Relaxed surfaces of Os (P63/mmc)

Miller indices refer to the conventional cell with roughly a = 2.7 Å, c = 4.3 Å. A slab's termination, or an adsorbate's site, needn't be the most stable one. Unless it was free, the lattice is the bulk crystal's, which may come from another functional.

A (0001) slab (Os8), relaxed in r2SCAN:
8
Lattice="2.7383 0 0 -1.3691 2.3714 0 0 0 29.4875" pbc="T T F"
Os 1.369 0.79 7.257
Os 0 1.581 9.334
Os 1.369 0.79 11.499
Os 0 1.581 13.669
Os 1.369 0.79 15.819
Os 0 1.581 17.989
Os 1.369 0.79 20.153
Os 0 1.581 22.23

A (10-10) slab (Os14), relaxed in r2SCAN:
14
Lattice="2.7383 0 0 0 4.3164 0 0 0 29.399" pbc="T T F"
Os 1.369 3.237 7.313
Os 0 1.079 7.974
Os 0 3.237 9.554
Os 1.369 1.079 10.334
Os 1.369 3.237 11.938
Os 0 1.079 12.73
Os 0 3.237 14.307
Os 1.369 1.079 15.092
Os 1.369 3.237 16.669
Os 0 1.079 17.461
Os 0 3.237 19.065
Os 1.369 1.079 19.845
Os 1.369 3.237 21.425
Os 0 1.079 22.086

A (10-11) slab (Os16), relaxed in r2SCAN:
16
Lattice="2.7383 0 0 1.3691 4.925 0 0 0 29.2753" pbc="T T F"
Os 2.738 2.091 7.3
Os 1.37 4.316 7.577
Os 1.369 0.942 9.254
Os 2.739 3.215 9.585
Os 1.369 4.71 11.352
Os 1.369 2.061 11.699
Os 2.738 3.576 13.426
Os 2.738 0.924 13.77
Os 1.369 2.432 15.505
Os 2.738 4.705 15.849
Os 2.738 1.295 17.576
Os 1.369 3.571 17.923
Os 1.369 0.141 19.69
Os 2.738 2.414 20.021
Os 1.369 3.965 21.698
Os 1.369 1.266 21.975
